Relaxed crystal structures

Mg6Se5S (C2/m), relaxed in r2SCAN+rVV10:
{"group": "C2/m", "cell": {"a": 6.629, "b": 11.484, "c": 6.628, "beta": 109.48}, "sites": [["Mg", "4i", 0.2573, 0, 0.7462], ["Mg", "8j", 0.2449, 0.3375, 0.747], ["Se", "2a", 0, 0, 0], ["Se", "4g", 0, 0.333, 0], ["Se", "4h", 0, 0.1669, 0.5], ["S", "2d", 0, 0.5, 0.5]]}

Rb2SeS (Cmcm), relaxed in r2SCAN+rVV10:
{"group": "Cmcm", "cell": {"a": 4.615, "b": 13.523, "c": 8.649}, "sites": [["Rb", "8f", 0, 0.1256, -0.0035], ["Se", "4c", 0, 0.517, 0.25], ["S", "4c", 0, 0.6853, 0.25]]}

Rb2SeS (P31m), relaxed in r2SCAN+rVV10:
{"group": "P31m", "cell": {"a": 9.077, "c": 6.032}, "sites": [["Rb", "3c", 0.3103, 0, 0], ["Rb", "3c", 0.6451, 0, 0.5286], ["Se", "1a", 0, 0, 0.3282], ["S", "1a", 0, 0, 0.704], ["Se", "2b", "1/3", "2/3", 0.2046], ["S", "2b", "1/3", "2/3", 0.8261]]}

Rb4SeS (P4/mmm), relaxed in r2SCAN+rVV10:
{"group": "P4/mmm", "cell": {"a": 5.541, "c": 7.855}, "sites": [["Rb", "4i", 0, 0.5, 0.2427], ["S", "1a", 0, 0, 0], ["Se", "1d", 0.5, 0.5, 0.5]]}
